Relaxed point defects in GeSiO4 (P3121)

Each is one defect in a periodic cell, named by the atoms that it adds and removes. Nearby atoms may have rearranged, and its site needn't be the most stable one. Unless it was free, the lattice is the bulk crystal's, which may come from another functional.

Al in place of one Si atom (AlGe12O48Si11, charge +1, atomic moments summing to 1.7 μB), loosely relaxed in r2SCAN:
72
Lattice="9.8997 0 0 4.9498 8.5734 0 0 0 11.0591" pbc="T T T"
Ge 6.313 2.315 0.002
Ge 11.219 2.402 0.034
Ge 8.828 6.619 0.025
O 5.499 6.795 0.533
O 2.974 2.572 0.591
O 7.939 2.559 0.596
O 10.468 6.803 0.581
O 5.345 1.719 1.34
O 10.315 1.787 1.41
O 7.858 6.028 1.367
O 12.831 6.017 1.367
Si 3.82 1.949 1.836
Si 6.311 6.228 1.824
Si 8.767 1.974 1.866
Si 11.298 6.227 1.855
O 3.236 0.519 2.337
O 8.215 0.529 2.341
O 5.742 4.795 2.325
O 10.726 4.795 2.365
O 3.731 2.972 3.095
O 8.664 3.011 3.111
O 6.178 7.278 3.059
O 11.164 7.272 3.092
Ge 7.218 0.001 3.684
Ge 4.744 4.276 3.675
Ge 9.705 4.285 3.701
Ge 7.186 8.563 3.683
O 3.694 5.555 4.243
O 1.224 1.282 4.291
O 6.22 1.313 4.265
O 8.684 5.586 4.275
O 5.748 3.773 5.028
O 8.166 8.032 5.045
O 13.149 8.034 5.035
O 10.688 3.757 5.06
Si 1.355 2.315 5.539
Si 6.345 2.343 5.515
Si 3.805 6.585 5.494
Si 8.761 6.604 5.54
O 5.358 6.754 5.939
O 2.904 2.5 5.997
O 7.878 2.556 6.001
O 10.284 6.834 6.039
O 5.523 1.745 6.784
O 10.44 1.735 6.822
O 7.911 5.972 6.777
O 12.884 5.996 6.767
Ge 3.883 1.928 7.34
Ge 6.254 6.153 7.326
Ge 8.793 1.969 7.385
Ge 11.263 6.238 7.372
O 3.274 0.374 7.918
O 5.647 4.623 7.931
O 8.173 0.441 7.961
O 10.637 4.72 7.976
O 3.766 3.012 8.72
O 8.716 3.108 8.722
O 6.093 7.277 8.653
O 11.228 7.361 8.717
Si 4.718 4.234 9.212
Si 9.672 4.317 9.219
Al 7.103 8.562 9.213
Si 12.193 8.565 9.214
O 6.274 1.19 9.717
O 1.166 1.305 9.743
O 3.754 5.442 9.703
O 8.717 5.542 9.698
O 5.673 3.83 10.462
O 10.591 3.934 10.511
O 13.141 8.119 10.457
O 8.203 8.168 10.52
Ge 3.847 6.586 11.036

Al in place of one Si atom (AlGe12O48Si11, atomic moments summing to 0.9 μB), loosely relaxed in r2SCAN:
72
Lattice="9.8997 0 0 4.9498 8.5734 0 0 0 11.0591" pbc="T T T"
Ge 6.299 2.325 0.006
Ge 11.214 2.402 0.018
Ge 8.81 6.637 0.021
O 2.961 2.582 0.596
O 7.923 2.563 0.606
O 5.477 6.814 0.557
O 10.448 6.825 0.592
O 5.333 1.722 1.341
O 10.307 1.794 1.399
O 7.842 6.029 1.358
O 12.811 6.007 1.351
Si 3.806 1.957 1.835
Si 6.302 6.238 1.833
Si 8.768 1.979 1.865
Si 11.284 6.229 1.85
O 3.231 0.524 2.336
O 8.215 0.533 2.344
O 5.736 4.801 2.326
O 10.706 4.801 2.356
O 3.733 2.972 3.103
O 8.658 3.009 3.117
O 6.184 7.277 3.076
O 11.174 7.267 3.096
Ge 7.222 0 3.687
Ge 4.742 4.276 3.677
Ge 9.691 4.295 3.697
Ge 7.189 8.572 3.687
O 1.23 1.293 4.292
O 6.223 1.307 4.274
O 3.706 5.563 4.252
O 8.679 5.6 4.267
O 5.749 3.77 5.025
O 8.175 8.046 5.043
O 13.159 8.038 5.036
O 10.68 3.768 5.052
Si 1.349 2.33 5.538
Si 6.333 2.341 5.523
Si 3.815 6.591 5.506
Si 8.752 6.611 5.538
O 2.89 2.532 6.009
O 7.86 2.559 6.021
O 5.356 6.77 5.968
O 10.281 6.841 6.03
O 5.498 1.74 6.78
O 10.426 1.75 6.814
O 7.908 5.983 6.774
O 12.872 6.002 6.764
Ge 3.859 1.929 7.348
Ge 8.792 1.983 7.399
Ge 6.261 6.166 7.351
Ge 11.249 6.241 7.366
O 3.248 0.377 7.903
O 5.644 4.625 7.921
O 8.172 0.453 7.971
O 10.627 4.726 7.974
O 3.772 3.01 8.732
O 8.711 3.121 8.734
O 6.107 7.261 8.694
O 11.222 7.37 8.709
Si 4.723 4.239 9.204
Si 9.674 4.33 9.229
Al 7.103 8.571 9.217
Si 12.185 8.571 9.216
O 6.27 1.199 9.72
O 1.161 1.314 9.729
O 3.76 5.449 9.697
O 8.721 5.561 9.694
O 5.672 3.841 10.462
O 10.591 3.944 10.516
O 13.12 8.117 10.463
O 8.193 8.189 10.534
Ge 3.841 6.586 11.034

Al in place of one Si atom (AlGe27O108Si26, charge -1), relaxed in r2SCAN:
162
Lattice="7.4248 -4.2867 -11.0591 0 8.5734 -11.0591 7.4248 4.2867 11.0591" pbc="T T T"
O 8.658 5.596 -17.843
O 5.708 3.752 -17.083
Si 6.286 2.314 -16.597
O 7.814 2.5 -16.125
O 7.928 6.036 -15.339
Ge 11.235 6.17 -14.763
Ge 8.728 1.923 -14.72
Ge 6.313 6.253 -14.722
O 10.63 4.646 -14.269
O 8.102 0.351 -14.204
O 5.668 4.729 -14.157
O 8.584 2.961 -13.359
O 11.198 7.327 -13.422
O 6.217 7.398 -13.395
Si 7.185 -0.024 -12.923
Si 4.739 4.287 -12.902
Al 9.607 4.287 -12.904
O 6.217 1.175 -12.411
O 3.776 5.496 -12.402
O 8.584 5.613 -12.448
O 8.12 -0.438 -11.655
O 13.079 8.14 -11.663
O 5.665 3.843 -11.646
O 3.185 8.143 -11.647
O 8.099 8.221 -11.599
O 10.63 3.928 -11.538
Ge 8.753 -1.951 -11.062
Ge 6.312 2.319 -11.082
Ge 3.809 6.621 -11.055
Ge 13.69 6.617 -11.063
Ge 8.729 6.65 -11.085
Ge 11.234 2.404 -11.043
O 7.927 2.534 -10.466
O 5.432 6.854 -10.457
O 10.357 6.889 -10.459
O 7.806 -2.557 -9.712
O 5.352 1.735 -9.724
O 10.308 1.719 -9.691
O 2.846 6.021 -9.715
O 12.736 6.037 -9.712
O 7.814 6.072 -9.681
Si 6.279 -2.332 -9.215
Si 8.78 1.945 -9.217
Si 3.827 1.955 -9.225
Si 1.318 6.247 -9.221
Si 6.287 6.26 -9.207
Si 11.199 6.259 -9.231
O 8.199 0.512 -8.717
O 5.71 4.822 -8.719
O 10.655 4.824 -8.707
O 3.228 9.098 -8.719
O 8.186 9.104 -8.714
O 13.135 9.095 -8.716
O 6.186 -1.295 -7.967
O 3.722 2.983 -7.97
O 8.66 2.979 -7.962
O 1.218 7.28 -7.973
O 6.166 7.287 -7.951
O 11.121 7.279 -7.96
Ge 7.201 0.001 -7.371
Ge 4.714 4.295 -7.374
Ge 9.656 4.29 -7.374
Ge 2.231 8.571 -7.37
Ge 7.186 8.581 -7.372
Ge 12.139 8.566 -7.37
O 6.185 1.297 -6.78
O 11.131 1.299 -6.782
O 3.695 5.582 -6.786
O 8.642 5.581 -6.773
O 13.589 5.575 -6.796
O 6.194 9.898 -6.795
O 11.146 9.879 -6.777
O 3.251 -0.522 -6.02
O 8.197 -0.512 -6.023
O 0.758 3.756 -6.027
O 5.707 3.766 -6.025
O 10.651 3.762 -6.023
O 3.227 8.036 -6.035
O 8.175 8.05 -6.019
Si 3.827 -1.956 -5.52
Si 8.78 -1.945 -5.528
Si 1.33 2.327 -5.525
Si 6.279 2.332 -5.53
Si 11.227 2.329 -5.53
Si 3.773 6.601 -5.514
Si 8.743 6.613 -5.523
O 10.309 -1.72 -5.056
O 5.352 -1.739 -5.022
O 2.858 2.55 -5.029
O 12.755 2.549 -5.035
O 7.807 2.554 -5.035
O 5.311 6.82 -5.035
O 10.272 6.836 -5.03
O 5.435 1.742 -4.273
O 10.385 1.733 -4.273
O 2.932 5.97 -4.286
O 7.899 6.017 -4.271
O 12.857 6.005 -4.287
O 5.47 10.319 -4.28
O 10.401 10.307 -4.271
Ge 8.755 1.949 -3.684
Ge 13.703 1.939 -3.686
Ge 3.811 1.976 -3.67
Ge 6.265 6.241 -3.683
Ge 11.235 6.239 -3.689
Ge 8.766 10.527 -3.693
O 3.192 0.445 -3.09
O 8.121 0.437 -3.089
O 13.082 0.412 -3.112
O 5.655 4.718 -3.081
O 10.612 4.716 -3.097
O 8.153 9.003 -3.095
O 13.64 3.041 -2.323
O 3.756 3.097 -2.321
O 8.713 3.077 -2.339
O 6.255 7.36 -2.334
O 11.201 7.365 -2.344
O 8.723 11.65 -2.344
Si 12.133 -0.032 -1.867
Si 2.25 0.002 -1.844
Si 7.184 0.024 -1.822
Si 4.707 4.318 -1.819
Si 9.674 4.284 -1.843
Si 7.206 8.573 -1.843
O 6.214 1.246 -1.364
O 11.181 1.189 -1.366
O 6.255 9.786 -1.355
O 1.288 1.209 -1.349
O 3.772 5.533 -1.325
O 8.722 5.496 -1.344
O 10.615 3.84 -0.595
O 5.654 3.873 -0.572
O 8.149 8.141 -0.589
Ge 6.276 2.347 0.001
Ge 11.235 2.31 -0.016
Ge 8.765 6.618 0.007
O 12.859 2.543 0.587
O 2.958 2.552 0.589
O 7.907 2.571 0.596
O 5.468 6.825 0.593
O 10.401 6.837 0.584
O 7.898 11.126 0.585
O 5.329 1.736 1.349
O 10.282 1.735 1.343
O 7.83 6.012 1.362
Si 3.801 1.958 1.845
Si 8.755 1.96 1.84
Si 6.293 6.23 1.844
O 5.731 4.793 2.347
O 10.678 4.809 2.337
O 8.178 9.097 2.337
O 3.707 2.991 3.095
O 8.671 2.991 3.095
O 6.194 7.251 3.108
Ge 4.719 4.288 3.688
Ge 9.683 4.288 3.688
Ge 7.185 8.566 3.687
O 8.671 5.584 4.277
O 5.729 3.78 5.03
Si 6.293 2.344 5.529
O 7.831 2.559 6.01
O 7.909 6 6.779
